Relaxed structures: amorphous B61C31N8 at 1.539 g/cm³

A learned potential made each cell by melting and quenching, and DFT then relaxed it at 0 K.

A cell of the glass, at a fixed density (B60C31N8), relaxed in r2SCAN+rVV10:
99
Lattice="10.6925 0 0 0 10.6925 0 0 0 10.6925" pbc="T T T"
N 5.079 7.67 0.039
B 9.087 7.684 0.154
C 5.085 4.934 0.331
C 2.083 9.918 0.403
B 0.289 1.172 0.596
C 3.865 4.235 0.579
C 6.506 4.61 0.632
B 7.583 5.794 0.584
B 6.356 7.799 0.65
C 7.114 3.347 0.931
B 8.669 3.259 0.91
C 0.339 4.47 0.877
C 9.579 4.535 0.946
C 3.117 9.226 1.018
C 0.96 10.499 1.083
B 9.43 1.734 1.281
C 8.994 5.75 1.265
B 6.411 2.068 1.505
B 3.862 2.949 1.489
B 9.784 7.082 1.64
B 8.505 8.351 1.68
C 8.465 0.522 1.808
N 5.017 2.149 1.789
B 0.112 9.382 1.812
C 0.21 2.134 1.919
B 9.199 9.884 1.868
C 7.093 0.693 1.976
C 7.025 8.3 1.965
B 0.709 3.605 2.104
C 0.365 7.842 2.149
B 1.461 1.312 2.211
B 4.18 1.135 2.418
C 2.864 1.965 2.406
B 3.347 9.536 2.536
B 6.115 10.25 2.563
C 4.619 10.368 2.635
B 1.268 10.411 2.691
B 9.75 8.466 2.9
B 1.516 7.862 3.178
N 1.476 3.873 3.314
C 6.608 8.756 3.32
C 2.052 9.376 3.558
B 2.318 2.679 3.661
B 2.094 4.977 3.942
B 5.488 7.89 3.886
C 2.058 6.601 4.023
C 9.258 8.453 4.342
N 4.698 6.999 4.351
B 3.58 6.196 4.515
B 7.699 8.869 4.464
N 3.286 4.767 4.791
B 2.159 9.993 5.047
N 2.731 2.352 5.055
B 1.164 6.654 5.152
B 3.636 3.459 5.386
B 9.245 9.568 5.493
B 9.516 7.613 5.628
B 2.388 1.01 5.672
C 7.668 9.452 5.902
B 0.889 0.116 6.09
B 5.128 3.058 6.105
C 0.105 6.76 6.132
N 6.26 2.551 6.406
B 3.329 10.232 6.355
C 10.04 10.599 6.356
B 1.935 9.232 6.63
B 7.362 1.733 6.651
B 8.441 8.315 6.697
B 7.292 0.037 6.754
N 4.57 9.722 7.021
B 8.881 0.753 7.12
B 10.528 5.747 7.194
B 0.749 7.969 7.235
B 10.181 9.215 7.244
B 2.046 0.505 7.318
B 5.93 9.852 7.309
B 8.843 2.395 7.413
B 3.49 9.142 7.774
B 7.399 9.273 7.824
B 9.791 3.45 8.172
C 10.346 4.818 8.249
B 8.928 8.78 8.322
B 9.683 1.765 8.647
C 1.568 0.479 8.737
C 0.743 7.288 8.849
C 3.13 8.802 9.184
B 0.471 5.686 9.257
B 2.292 7.41 9.279
B 8.274 7.714 9.324
B 0.456 1.283 9.414
B 10.044 7.901 9.395
B 2.185 9.998 9.568
C 3.173 6.259 9.794
B 9.782 1.733 10.27
B 4.588 6.348 10.367
C 7.538 7.157 10.456
C 1.091 5.016 10.569
B 2.652 5.056 10.561
B 3.931 8.55 10.564

A cell of the glass, at a fixed density (B62C31N8), relaxed in r2SCAN+rVV10:
101
Lattice="10.7601 0 0 0 10.7601 0 0 0 10.7601" pbc="T T T"
N 3.183 9.539 0.216
B 3.831 0.127 0.34
C 5.339 0.657 0.268
B 8.526 5.547 0.337
B 8.688 8.399 0.532
C 7.696 9.88 0.509
C 3.018 1.41 0.754
B 1.377 3.822 0.966
B 7.251 4.211 0.989
B 6.406 10.544 0.98
B 10.482 5.071 1.226
B 4.528 1.616 1.278
B 10.014 3.328 1.382
B 2.344 9.319 1.42
B 1.667 1.326 1.496
C 1.327 5.247 1.58
C 9.776 7.752 1.599
C 0.711 2.57 1.745
B 2.24 6.477 1.673
B 9.376 6.235 1.761
C 3.856 6.075 1.928
C 1.725 7.935 1.991
C 0.172 8.424 1.952
B 7.438 9.571 1.977
B 8.337 3.493 2.166
B 7.991 5.328 2.175
N 4.927 5.649 2.181
C 1.628 10.531 2.212
B 6.587 3.222 2.286
B 6.29 4.958 2.323
C 5.365 2.282 2.416
B 0.171 9.915 2.494
B 5.988 10.025 2.645
B 9.675 4.541 2.674
B 0.824 5.346 3.132
B 4.654 1.385 3.255
B 0.596 2.783 3.315
B 4.535 10.417 3.285
B 1.967 0.649 3.426
B 8.567 9.972 3.416
C 9.917 10.542 3.442
B 7.166 9.159 3.536
B 2.901 9.996 3.511
B 7.372 4.167 3.63
B 1.601 7.805 3.624
C 0.049 4.169 3.817
C 1.078 1.569 4.211
C 0.893 6.529 4.151
B 3.554 0.642 4.252
N 2.263 8.91 4.417
B 10.428 0.819 4.461
B 7.302 10.106 4.723
C 7.749 4.069 5.135
C 10.578 4.665 5.259
C 0.305 6.097 5.343
B 1.862 1.802 5.517
N 3.18 1.174 5.601
B 9.09 4.36 5.727
N 9.793 1.116 5.756
B 2.265 8.956 5.772
N 7.389 0.076 5.902
B 8.806 0.24 6.36
B 0.256 3.806 6.536
B 7.824 3.641 6.555
B 10.385 2.087 6.664
C 1.133 2.485 6.652
B 0.191 6.784 6.75
B 3.847 1.043 6.859
B 6.433 0.158 6.973
C 0.286 8.338 6.97
N 4.983 0.145 7.147
C 10.196 9.256 7.33
B 9.457 3.486 7.416
B 1.875 8.605 7.361
C 9.247 10.141 7.596
C 3.329 1.932 8.046
B 1.939 2.693 7.959
B 7.826 2.91 8.146
C 0.399 6.006 8.087
B 0.173 4.497 8.374
B 5.402 10.258 8.412
C 6.897 0.018 8.485
B 1.313 7.05 8.66
B 6.924 1.602 8.774
C 2.264 8.178 8.779
B 8.318 10.138 8.852
C 1.341 3.628 9.05
B 9.056 3.589 9.114
N 4.768 9.067 9.071
C 4.069 2.043 9.196
B 5.637 8.083 9.383
B 5.465 1.491 9.675
B 3.345 8.884 9.675
B 7.163 5.754 9.816
C 6.545 7.06 9.761
B 7.72 4.265 10.059
B 3.074 2.443 10.345
C 1.907 3.483 10.298
C 8.577 9.595 10.26
B 7.775 7.16 10.641
B 9.364 3.959 10.674

A cell of the glass, at a fixed density (B60C31N8), relaxed in r2SCAN+rVV10:
99
Lattice="10.6925 0 0 0 10.6925 0 0 0 10.6925" pbc="T T T"
C 2.008 6.774 0.144
C 10.17 10.176 0.096
C 9.716 2.203 0.352
N 2.24 9.613 0.448
B 0.626 7.34 0.616
B 2.392 5.483 0.98
B 2.224 8.19 0.957
B 6.435 10.273 1.07
B 8.637 4.832 1.239
B 8.973 7.376 1.152
B 9.631 10.17 1.545
B 2.647 10.532 1.541
C 9.043 2.178 1.585
N 8.566 6.145 1.854
C 4.15 0.075 2.126
B 8.358 3.458 2.146
B 8.805 8.725 2.118
B 5.172 9.662 2.063
B 7.877 10.239 2.081
B 0.893 7.968 2.18
B 9.048 0.87 2.433
C 1.991 5.246 2.458
C 1.659 0.373 2.632
B 10.43 9.104 2.642
C 2.377 8.113 2.742
B 0.044 0.191 2.787
B 9.072 5.863 3.118
B 1.255 6.58 3.092
C 5.166 8.507 3.129
B 1.443 9.452 3.196
B 4.094 0.998 3.386
C 2.338 4.286 3.369
B 3.821 7.69 3.502
B 7.803 9.11 3.512
C 2.499 1.226 3.578
C 7.629 3.664 3.576
B 2.899 2.855 3.699
B 7.952 0.238 3.785
C 6.389 8.407 3.828
B 9.412 8.368 3.829
B 6.268 3.458 3.933
B 9.001 4.142 4.04
B 10.228 6.773 3.959
B 9.707 0.738 4.124
B 2.4 5.708 4.136
B 10.61 9.748 4.243
B 4.82 2.698 4.328
C 3.698 6.523 4.473
C 5.115 1.11 4.631
C 10.28 3.669 4.648
C 0.856 6.341 4.713
B 8.961 9.802 4.818
B 6.604 0.629 4.915
B 10.467 2.091 4.924
B 2.199 1.737 4.967
B 6.29 7.589 5.029
B 0.665 4.705 5.185
C 3.398 2.856 5.29
B 1.093 9.291 5.459
B 4.54 6.117 5.659
B 1.227 7.537 5.8
C 0.987 1.622 5.935
B 4.345 1.704 5.851
B 8.024 10.315 6.029
B 2.915 4.107 6.147
C 5.96 6.746 6.098
B 1.016 0.084 6.39
C 6.896 0.314 6.469
C 1.421 4.282 6.562
N 4.013 4.999 6.599
B 1.011 2.796 6.981
N 4.735 1.485 7.223
C 1.294 6.959 7.212
B 6.319 6.076 7.315
B 5.917 0.699 7.518
B 4.897 4.858 7.608
B 1.098 5.476 7.577
B 1.102 8.069 8.069
B 0.624 10.623 8.087
N 6.023 5.181 8.26
C 0.545 2.517 8.443
B 4.597 1.669 8.653
C 0.281 1.182 8.897
C 0.652 9.209 8.866
C 0.563 5.086 9.014
N 5.744 0.681 9.055
C 0.205 3.618 9.247
N 3.876 2.518 9.451
B 1.808 5.567 9.88
B 10.121 5.874 9.931
B 10.258 8.847 9.968
B 3.261 3.435 10.094
B 6.112 0.197 10.242
B 10.298 0.945 10.26
C 9.959 3.481 10.337
B 1.043 9.842 10.318
N 2.692 4.562 10.599
C 9.925 7.341 10.553
C 9.415 4.723 10.656

A cell of the glass, at a fixed density (B62C31N8), relaxed in r2SCAN+rVV10:
101
Lattice="10.7601 0 0 0 10.7601 0 0 0 10.7601" pbc="T T T"
B 9.914 6.563 0.122
B 2.653 6.806 0.223
B 2.388 8.607 0.198
B 5.008 10.075 0.18
B 2.806 0.198 0.284
N 6.142 10.609 0.408
C 1.758 3.835 0.469
C 9.762 3.529 0.682
C 1.809 1.084 0.812
N 8.121 1.615 0.84
B 7.04 0.632 1.116
B 1.721 5.268 1.13
C 1.069 9.18 1.075
B 0.34 6.413 1.336
B 1.524 2.554 1.358
B 2.101 6.733 1.838
B 1.428 10.538 1.775
B 0.861 8.021 2.101
B 9.976 3.144 2.202
B 8.045 1.906 2.281
N 7.03 0.886 2.594
C 0.716 2.656 2.748
B 1.074 5.549 2.799
B 10.554 6.879 2.857
N 8.839 2.798 3.085
B 1.648 10.687 3.429
B 1.052 3.977 3.501
B 1.77 7.202 3.511
B 0.745 1.418 3.682
B 0.191 8.184 3.758
B 7.081 0.495 3.887
B 0.444 6.467 4.351
B 8.725 3.303 4.477
B 2.702 0.339 4.617
B 0.936 9.467 4.61
B 0.896 0.415 4.982
C 1.214 4.301 5.024
N 7.338 0.391 5.139
B 9.417 4.739 5.209
B 1.312 7.902 5.206
C 0.158 5.279 5.384
N 7.965 2.795 5.642
B 3.703 0.868 5.859
C 2.279 4.016 5.911
B 7.565 1.425 6.039
B 2.055 1.061 6.115
N 8.48 5.196 6.212
B 2.858 2.591 6.28
B 7.985 3.897 6.624
C 2.88 5.046 6.702
B 2.721 6.559 6.735
B 0.321 5.97 6.767
C 1.248 7.225 6.753
B 4.886 0.41 6.961
C 3.978 7.355 7.163
C 5.173 9.696 7.281
C 2.943 0.451 7.393
B 4.054 3.047 7.423
B 8.72 6.083 7.427
B 3.866 8.882 7.361
B 5.438 6.699 7.462
C 5.876 1.469 7.562
C 3.94 4.579 7.615
C 6.442 9.196 7.568
C 7.287 1.129 7.676
C 5.325 5.186 7.743
C 6.661 7.735 7.664
B 2.362 1.802 7.809
N 5.414 2.695 7.846
C 2.668 9.828 7.797
B 7.548 10.286 7.904
B 6.236 3.96 8.031
C 8.006 7.321 8.004
C 10.25 5.779 8.112
C 0.982 7.93 8.096
C 7.805 3.737 8.212
B 8.175 2.208 8.435
B 1.277 9.452 8.355
B 3.615 7.413 8.672
C 8.774 9.852 8.651
B 8.83 4.835 8.82
B 10.62 7.17 8.845
B 2.918 4.858 8.926
B 8.877 8.356 8.877
B 10.741 2.683 8.988
B 9.78 0.143 9.085
C 1.479 2.203 9.074
B 10.477 4.494 9.146
C 9.474 1.752 9.226
B 3.159 9.104 9.179
B 2.042 7.697 9.381
C 0.498 10.374 9.471
C 2.993 6.285 9.577
B 2.052 3.588 9.691
B 1.269 0.895 9.939
C 9.98 7.891 10.097
B 9.471 4.904 10.548
B 0.181 9.158 10.504
C 3.576 9.753 10.604
B 9.055 2.258 10.711
B 0.258 4.045 10.673

A cell of the glass, at a fixed density (B60C31N8), relaxed in r2SCAN+rVV10:
99
Lattice="10.6925 0 0 0 10.6925 0 0 0 10.6925" pbc="T T T"
C 2.799 3.86 0.001
N 7.383 3.565 0.413
C 7.013 9.92 0.388
N 9.882 6.606 0.779
B 2.95 3.488 1.373
C 7.092 10.502 1.539
B 7.349 2.966 1.555
B 9.649 6.235 1.994
B 7.604 0.843 2.607
B 3.116 2.492 2.64
N 7.378 2.274 2.712
B 3.079 4.214 2.881
B 6.801 9.829 2.962
B 2.485 1.223 3.48
B 9.249 6.164 3.549
C 5.645 8.934 3.491
B 4.401 9.675 3.623
B 4.178 3.264 3.664
B 3.996 5.242 3.665
N 7.779 10.625 3.707
B 6.219 7.358 3.803
C 1.713 7.965 3.76
C 1.992 6.722 3.898
C 3.175 10.478 3.865
B 6.952 2.878 4.025
B 1.964 9.488 3.973
B 2.297 5.317 4.123
C 5.317 5.896 4.148
B 7.847 7.014 4.121
B 0.207 8.552 4.053
B 9.581 7.629 4.338
N 0.619 9.88 4.354
C 5.385 3.147 4.551
B 6.098 4.558 4.55
C 1.492 1.496 4.711
B 8.384 5.399 4.735
C 7.554 4.206 4.847
B 0.258 0.436 4.984
B 5.991 8.631 5.084
B 8.252 10.481 5.092
B 2.852 0.72 5.205
B 9.945 5.988 5.178
B 5.227 6.98 5.209
B 1.173 2.911 5.306
C 7.726 2.821 5.431
C 1.806 4.437 5.397
B 8.278 8.008 5.52
B 0.23 4.673 5.591
C 9.482 0.662 5.732
B 9.173 2.251 5.698
B 6.117 2.575 5.795
C 7.428 9.278 5.779
C 10.445 3.193 5.94
B 9.804 7.441 6.079
B 8.365 6.404 6.17
B 4.821 8.086 6.326
C 3.486 0.743 6.556
B 6.209 9.41 6.643
B 2.499 4.898 6.723
B 2.896 10.028 7.006
C 3.511 8.665 7.078
B 4.903 0.785 7.187
B 9.145 0.211 7.315
C 5.627 2.167 7.252
B 2.113 1.124 7.425
B 10.45 8.174 7.385
B 0.287 3.226 7.504
C 3.026 6.131 7.52
B 4.601 3.434 7.619
C 7.778 5.826 7.558
B 2.505 7.597 7.558
N 1.665 10.481 7.578
N 5.276 4.726 7.718
B 4.591 6.042 7.701
B 7.155 2.117 7.762
C 1.602 2.488 7.804
B 6.714 4.726 7.785
C 5.632 10.214 7.846
N 7.914 0.83 7.906
C 5.502 7.344 7.89
B 4.845 8.769 7.936
B 2.774 3.493 7.96
B 8.763 4.697 8.082
B 0.719 9.55 8.107
C 9.872 9.701 8.077
C 10.296 4.477 8.192
B 7.038 7.105 8.214
C 1.177 8.085 8.188
C 7.621 3.531 8.378
B 2.072 5.224 8.463
C 0.477 5.494 8.492
B 7.032 10.503 8.476
B 9.197 8.477 8.642
B 0.133 7.07 8.774
C 7.773 8.154 9.015
C 2.639 4.249 9.5
B 7.49 3.531 9.804
B 7.301 9.349 9.788
B 10.259 7.016 10.28

A cell of the glass, at a fixed density (B62C31N8), relaxed in r2SCAN+rVV10:
101
Lattice="10.7601 0 0 0 10.7601 0 0 0 10.7601" pbc="T T T"
B 2.682 0.708 0.11
B 2.368 3.873 0.076
B 7.536 4.636 0.136
C 0.49 8.065 0.139
B 0.836 3.411 0.227
C 3.886 3.96 0.193
B 4.574 5.259 0.285
B 1.52 6.642 0.25
B 9.758 8.449 0.279
B 9.57 1.032 0.42
B 1.121 4.992 0.415
C 5.158 6.567 0.49
C 8.127 1.74 0.647
C 4.907 3.029 0.564
B 10.316 4.433 0.632
C 2.885 7.843 0.697
B 9.367 10.127 0.69
B 6.256 3.72 0.848
C 3.719 0.474 1.133
B 4.718 1.585 1.09
B 7.899 3.207 1.097
C 8.894 4.46 1.088
B 6.332 5.522 1.055
B 4.402 7.799 1.092
B 8.353 7.442 1.178
B 6.793 8.705 1.323
B 1.507 8.233 1.353
B 7.314 0.748 1.519
B 8.06 5.782 1.525
B 4.867 10.435 1.636
C 5.296 8.922 1.77
B 8.087 10.065 1.774
N 5.876 0.902 1.937
B 9.447 8.957 1.999
C 7.935 8.593 2.361
B 6.704 3.775 2.578
C 6.883 5.318 2.579
C 1.149 8.682 2.829
C 10.532 8.83 3.181
B 5.744 1.541 3.29
B 5.113 8.446 3.27
B 2.396 8.839 3.543
N 6.353 2.826 3.614
B 7.609 8.061 3.759
B 6.492 5.96 3.882
C 6.124 7.627 4.117
C 3.763 9.008 4.126
N 4.869 0.892 4.197
C 10.066 8.702 4.55
B 4.016 10.532 4.613
C 8.809 8.085 4.751
B 6.61 3.45 4.947
C 6.627 4.973 5.049
B 3.99 8.266 5.445
B 4.535 1.391 5.513
B 5.856 7.523 5.658
N 3.574 0.344 5.882
B 10.703 9.007 5.999
B 8.471 7.417 6.067
B 7.336 5.546 6.222
C 6.925 2.59 6.29
C 7.059 7.108 6.5
C 4.588 7.725 6.547
B 5.396 2.229 6.678
B 7.466 1.339 6.818
C 10.686 10.39 6.792
B 9.32 10.71 7.091
B 3.271 0.109 7.246
N 8.083 4.765 7.182
C 0.019 7.988 7.169
B 9.422 7.34 7.439
B 7.716 3.378 7.45
C 7.984 0.203 7.567
N 4.723 2.096 7.901
B 0.925 10.706 7.901
B 7.13 7.113 8.014
B 4.68 7.43 8.045
C 1.015 7.705 8.034
B 2.416 8.298 7.979
C 2.348 9.878 7.992
C 3.771 1.296 8.206
B 8.357 5.382 8.468
C 8.593 6.917 8.704
N 3.472 7.577 8.716
N 5.917 7.174 8.753
C 7.883 2.996 8.964
B 7.864 0.088 9.134
B 0.942 1.182 9.201
B 2.684 1.289 9.326
C 7.969 4.288 9.496
B 2.18 10.314 9.481
B 1.109 7.557 9.577
B 7.79 1.691 9.814
B 2.745 7.499 9.947
B 8.576 7.687 10.097
B 6.054 7.292 10.156
B 8.19 9.536 10.269
B 1.765 2.12 10.421
B 1.84 8.955 10.497
B 0.123 1.854 10.608
C 7.211 8.163 10.695
